Relaxed structures: I41md TaP(001) on Fm-3m TiN(100)

4 cells of TaP(001) on 5 of TiN(100), with [100] along [01-3]; the film is strained by +0.9% and +0.9% in the plane and −0.6% along its normal. The learned potential PET-MAD placed the film on the substrate, for up to three pairs of terminations. DFT then relaxed up to 6 Å on each side of the interface, with the rest of the substrate held and the rest of the film rigid, and the same atoms of each slab alone.

The interface (30 N, 20 P, 20 Ta and 30 Ti atoms), relaxed in r2SCAN+rVV10:
100
Lattice="2.9929 5.9858 0 -5.9858 2.9929 0 0 0 38.4" pbc="T T F"
N -5.984 2.993 6.719
N -2.991 2.993 6.719
N 0.001 2.993 6.719
N -2.991 5.985 6.719
N 0.001 5.985 6.719
Ti -1.496 1.494 6.901
Ti -4.489 4.487 6.901
Ti -1.496 4.487 6.901
Ti 1.497 4.487 6.901
Ti -1.496 7.48 6.901
N -1.497 1.495 8.882
Ti -2.995 2.991 8.902
Ti -0.002 2.991 8.902
N -4.49 4.488 8.882
N -1.497 4.488 8.882
N 1.496 4.488 8.882
Ti -2.995 5.984 8.902
Ti -0.002 5.984 8.902
Ti 2.991 5.984 8.902
N -1.497 7.481 8.882
Ti -1.499 1.496 10.982
N -2.993 2.992 11.012
N 0 2.992 11.012
Ti -4.492 4.489 10.982
Ti -1.499 4.489 10.982
Ti 1.494 4.489 10.982
N -2.993 5.984 11.012
N 0 5.985 11.012
N 2.992 5.984 11.012
Ti -1.499 7.482 10.982
Ti -0.001 0.006 13.117
N -1.505 1.496 13.115
Ti -2.994 2.992 13.108
Ti -0.002 2.986 13.117
N -4.484 4.489 13.115
N -1.498 4.484 13.117
N 1.495 4.489 13.061
Ti -2.988 5.987 13.112
Ti -0.008 5.983 13.112
N -1.498 7.486 13.117
Ti 1.495 4.488 15.138
N 0 0.011 15.192
N -0.004 2.98 15.192
N -2.981 5.983 15.198
N -0.015 5.987 15.198
Ti -1.542 1.505 15.255
N -2.995 2.992 15.313
Ti -1.511 4.448 15.26
Ti -4.447 4.479 15.255
Ti -1.485 7.522 15.26
Ti 0.127 2.963 17.216
N 1.495 4.489 17.164
Ti -0.033 5.855 17.24
Ti 2.862 6.013 17.215
Ti -2.964 6.115 17.239
N -1.56 1.413 17.457
Ti -2.994 2.992 17.494
N -1.424 4.417 17.472
N -4.428 4.571 17.457
N -1.572 7.553 17.471
Ta -0.788 3.839 19.602
Ta -3.854 5.183 19.603
Ta 0.863 6.786 19.602
Ta -2.203 8.131 19.601
P -2.992 2.991 20.447
P 0.001 1.495 20.504
P 1.497 4.488 20.45
P -1.496 5.985 20.477
Ta -1.505 2.249 22.373
Ta -4.479 3.734 22.373
Ta 0.01 5.236 22.366
Ta -3.001 6.732 22.366
P 0.748 2.988 23.305
P -2.239 4.489 23.302
P 2.246 5.988 23.305
P -0.752 7.48 23.302
Ta 0.001 1.495 25.189
Ta -2.992 2.991 25.189
Ta 1.498 4.488 25.189
Ta -1.495 5.984 25.189
P -0.746 3.74 26.118
P -3.739 5.237 26.118
P 0.75 6.733 26.118
P -2.243 8.229 26.118
Ta 0.747 2.986 27.988
Ta -2.245 4.482 27.988
Ta 2.244 5.978 27.988
Ta -0.749 7.475 27.988
P -1.497 2.236 28.94
P -4.49 3.733 28.94
P 0 5.229 28.94
P -2.993 6.726 28.94
Ta -0.747 3.732 30.876
Ta -3.74 5.229 30.876
Ta 0.75 6.725 30.876
Ta -2.243 8.222 30.876
P -0.002 1.489 31.767
P -2.995 2.985 31.767
P 1.494 4.482 31.767
P -1.498 5.978 31.767

The strained slab of I41md TaP(001) alone (20 P and 20 Ta atoms), relaxed in r2SCAN+rVV10:
40
Lattice="2.9929 5.9858 0 -5.9858 2.9929 0 0 0 25.6" pbc="T T F"
Ta -0.748 3.736 6.684
Ta -3.74 5.232 6.684
Ta 0.75 6.73 6.684
Ta -2.244 8.227 6.684
P 0.001 1.492 7.453
P -2.992 2.988 7.453
P 1.497 4.484 7.45
P -1.496 5.981 7.451
Ta -1.496 2.239 9.379
Ta -4.489 3.735 9.379
Ta 0 5.232 9.378
Ta -2.993 6.729 9.378
P 0.749 2.988 10.312
P -2.244 4.484 10.312
P 2.245 5.98 10.312
P -0.748 7.477 10.312
Ta 0 1.491 12.197
Ta -2.993 2.987 12.197
Ta 1.497 4.484 12.197
Ta -1.496 5.98 12.197
P -0.747 3.736 13.127
P -3.74 5.233 13.127
P 0.749 6.729 13.127
P -2.244 8.226 13.127
Ta 0.747 2.982 14.996
Ta -2.246 4.478 14.996
Ta 2.243 5.974 14.996
Ta -0.75 7.471 14.996
P -1.497 2.232 15.948
P -4.49 3.729 15.948
P -0.001 5.225 15.948
P -2.994 6.722 15.948
Ta -0.748 3.728 17.884
Ta -3.741 5.225 17.884
Ta 0.749 6.721 17.884
Ta -2.244 8.218 17.884
P -0.003 1.485 18.776
P -2.996 2.981 18.776
P 1.494 4.478 18.776
P -1.499 5.974 18.776
